Relaxed structures from a DFT study of gaseous Ru(acac)3; name: tris(acetylacetonato)ruthenium

They can include metastable forms and fragments. An ion may have rearranged or come apart. Learned potentials proposed many of the starting structures.

The neutral form of Ru(acac)3 (15 C, 21 H, 6 O and 1 Ru atoms, doublet), relaxed in ωB97X-D3(BJ):
43
pbc="F F F"
Ru -0.002 -0.029 0.257
C 0.202 -4.25 -0.281
C 0.533 -2.882 0.263
O -0.308 -1.974 -0.062
C 1.662 -2.71 1.069
C 2.013 -1.519 1.747
C 3.184 -1.527 2.701
O 1.41 -0.412 1.653
H 0.121 -4.19 -1.377
H -0.783 -4.558 0.102
H 0.952 -5.004 -0.007
H 2.277 -3.59 1.26
H 3.936 -0.806 2.344
H 2.844 -1.185 3.69
H 3.645 -2.519 2.794
C -3.272 0.799 2.9
C -2.07 1.034 2.017
O -1.457 -0.012 1.662
C -1.706 2.358 1.679
C -0.552 2.729 0.981
C -0.212 4.19 0.816
O 0.305 1.932 0.463
H -3.732 1.735 3.244
H -4.014 0.212 2.337
H -2.968 0.196 3.769
H -2.332 3.161 2.069
H -0.096 4.412 -0.256
H -0.975 4.85 1.249
H 0.758 4.387 1.298
C -2.434 0.76 -3.167
C -1.207 0.485 -2.33
O -1.438 0.371 -1.085
C 0.046 0.377 -2.96
C 1.282 0.118 -2.339
C 2.534 0.052 -3.181
O 1.476 -0.077 -1.097
H -2.199 0.889 -4.231
H -2.932 1.665 -2.787
H -3.141 -0.076 -3.048
H 0.062 0.511 -4.042
H 2.33 0.185 -4.252
H 3.232 0.832 -2.842
H 3.026 -0.92 -3.018

The cation of Ru(acac)3 (15 C, 21 H, 6 O and 1 Ru atoms, charge +1, triplet), relaxed in ωB97X-D3(BJ):
43
pbc="F F F"
Ru -0.091 0.267 0.015
C 2.176 2.802 2.522
C 1.431 1.575 2.089
O 0.744 1.727 1.008
C 1.484 0.397 2.844
C 0.696 -0.742 2.615
C 0.683 -1.874 3.599
O -0.086 -0.9 1.608
H 1.46 3.63 2.643
H 2.724 2.647 3.459
H 2.877 3.092 1.724
H 2.1 0.408 3.742
H -0.319 -1.934 4.052
H 0.858 -2.821 3.067
H 1.431 -1.745 4.391
C 3.473 -1.837 -0.961
C 1.999 -1.573 -0.882
O 1.685 -0.407 -0.44
C 1.063 -2.531 -1.291
C -0.316 -2.296 -1.371
C -1.251 -3.326 -1.93
O -0.879 -1.2 -1.006
H 3.923 -1.125 -1.669
H 3.691 -2.862 -1.286
H 3.928 -1.652 0.024
H 1.438 -3.49 -1.646
H -1.819 -2.884 -2.763
H -0.721 -4.22 -2.279
H -1.976 -3.608 -1.151
C -4.114 1.527 0.259
C -2.735 1.39 -0.311
O -1.873 0.877 0.505
C -2.442 1.822 -1.606
C -1.149 1.877 -2.159
C -0.911 2.539 -3.483
O -0.095 1.426 -1.586
H -4.813 1.988 -0.449
H -4.481 0.53 0.548
H -4.063 2.133 1.177
H -3.256 2.249 -2.19
H -0.279 3.427 -3.324
H -0.351 1.853 -4.136
H -1.846 2.842 -3.971

The anion of Ru(acac)3 (15 C, 21 H, 6 O and 1 Ru atoms, charge -1, singlet), relaxed in ωB97X-D3(BJ):
43
pbc="F F F"
Ru 0.003 -0.003 -0.002
C 0.362 -4.318 -0.046
C 0.59 -2.862 0.333
O -0.104 -2.036 -0.314
C 1.532 -2.575 1.349
C 1.887 -1.297 1.842
C 2.931 -1.217 2.947
O 1.432 -0.185 1.469
H 0.575 -4.447 -1.119
H -0.7 -4.567 0.111
H 0.987 -5.012 0.534
H 2.04 -3.431 1.8
H 3.773 -0.597 2.599
H 2.491 -0.713 3.821
H 3.308 -2.205 3.249
C -3.011 0.438 3.075
C -1.936 0.79 2.057
O -1.463 -0.194 1.431
C -1.576 2.15 1.908
C -0.607 2.68 1.023
C -0.378 4.185 1.027
O 0.11 2.041 0.21
H -3.399 1.319 3.607
H -3.842 -0.069 2.558
H -2.595 -0.274 3.805
H -2.102 2.867 2.543
H -0.557 4.578 0.014
H -1.026 4.713 1.741
H 0.677 4.385 1.276
C -2.459 0.574 -3.516
C -1.229 0.4 -2.638
O -1.475 0.246 -1.414
C 0.044 0.426 -3.257
C 1.3 0.284 -2.621
C 2.552 0.342 -3.483
O 1.515 0.11 -1.394
H -2.209 0.71 -4.578
H -3.033 1.445 -3.163
H -3.106 -0.312 -3.407
H 0.057 0.571 -4.339
H 2.329 0.49 -4.55
H 3.193 1.165 -3.129
H 3.119 -0.595 -3.358
